Relaxed structures from a DFT study of the Si vacancy on Ni/Si-terminated fluorite NiSi2(110)

They can include metastable forms and reference structures, such as a clean host or a free molecule. Learned potentials proposed many of the starting structures, and made any amorphous part.

A slab (Ni30Si59), relaxed in r2SCAN with the first 36 atoms held:
89
Lattice="11.4256 0 0 0 10.7722 0 0 0 23" pbc="T T F"
Ni 0 0 6.5
Ni 3.808 0 6.5
Ni 7.617 0 6.5
Si 1.904 1.347 6.5
Si 5.713 1.347 6.5
Si 9.521 1.347 6.5
Si 1.904 4.04 6.5
Si 5.713 4.04 6.5
Si 9.521 4.04 6.5
Ni 0 5.386 6.5
Ni 3.808 5.386 6.5
Ni 7.617 5.386 6.5
Si 1.904 6.733 6.5
Si 5.713 6.733 6.5
Si 9.521 6.733 6.5
Si 1.904 9.426 6.5
Si 5.713 9.426 6.5
Si 9.521 9.426 6.5
Si 0 1.347 8.404
Si 3.808 1.347 8.404
Si 7.617 1.347 8.404
Ni 1.904 2.693 8.404
Ni 5.713 2.693 8.404
Ni 9.521 2.693 8.404
Si 0 4.04 8.404
Si 3.808 4.04 8.404
Si 7.617 4.04 8.404
Si 0 6.733 8.404
Si 3.808 6.733 8.404
Si 7.617 6.733 8.404
Ni 1.904 8.079 8.404
Ni 5.713 8.079 8.404
Ni 9.521 8.079 8.404
Si 0 9.426 8.404
Si 3.808 9.426 8.404
Si 7.617 9.426 8.404
Ni -0.001 0.008 10.304
Ni 3.809 0.008 10.304
Ni 7.617 0.008 10.312
Si 5.706 1.356 10.303
Si 9.528 1.356 10.303
Si 1.904 4.011 10.332
Si 5.719 4.036 10.29
Si 9.515 4.036 10.29
Ni 0.003 5.373 10.314
Ni 3.806 5.373 10.314
Ni 7.617 5.394 10.296
Si 1.904 6.725 10.288
Si 5.713 6.736 10.292
Si 9.522 6.736 10.292
Si 1.904 9.429 10.295
Si 5.713 9.427 10.292
Si 9.521 9.427 10.293
Si 1.904 1.368 10.365
Ni 5.734 2.704 12.123
Ni 9.5 2.704 12.123
Ni 1.904 8.061 12.119
Ni 5.726 8.085 12.127
Ni 9.509 8.085 12.127
Ni 1.904 2.71 12.246
Si 7.617 4.043 12.232
Si 3.827 6.742 12.234
Si 7.617 6.732 12.239
Si 11.407 6.742 12.234
Si 0.011 9.404 12.216
Si 3.797 9.404 12.217
Si 7.617 9.43 12.239
Si 3.816 1.35 12.293
Si 11.418 1.35 12.292
Si 7.617 1.353 12.256
Si 3.823 4.032 12.276
Si 11.411 4.032 12.276
Ni 3.891 10.659 14.036
Ni 11.343 10.659 14.036
Si 5.702 1.428 14.122
Si 9.532 1.428 14.122
Si 5.718 3.968 14.132
Si 9.516 3.968 14.132
Si 1.904 4.177 14.085
Ni 3.847 5.443 14.058
Ni 7.617 5.377 14.052
Ni 11.388 5.443 14.058
Si 1.904 6.815 14.119
Si 9.49 6.82 14.15
Ni 7.617 10.759 14.069
Si 5.744 6.82 14.15
Si 1.905 9.328 14.155
Si 5.762 9.301 14.153
Si 9.472 9.301 14.153
